Relaxed structures from a DFT study of the gas-phase protolysis SnCl4 + N2H4 → Sn(NH2NH)Cl3 + HCl

They can include metastable forms and fragments. Learned potentials proposed many of the starting structures.

A free molecule (3 Cl, 3 H, 2 N and 1 Sn atoms, singlet), relaxed in ωB97X-D3(BJ):
9
pbc="F F F"
Sn -0.682 0.392 0.962
Cl -0.376 2.642 1.162
Cl -2.884 -0.115 1.349
Cl 0.59 -0.622 2.582
N -0.216 -0.222 -0.87
H -0.652 -1.072 -1.21
N 1.191 -0.143 -1.062
H 1.648 -1.035 -0.907
H 1.381 0.175 -2.005

The reactants' complex (4 Cl, 4 H, 2 N and 1 Sn atoms, singlet), relaxed in ωB97X-D3(BJ):
11
pbc="F F F"
Sn -0.107 -0.52 1.247
Cl -0.391 1.769 1.545
Cl 1.967 -1.243 0.484
Cl 0.16 -1.099 3.471
Cl -1.974 -1.826 0.798
N -0.399 0.032 -0.964
H -0.384 -0.824 -1.515
H -1.337 0.413 -1.081
N 0.522 0.957 -1.573
H 0.496 1.789 -0.986
H 1.445 0.552 -1.426
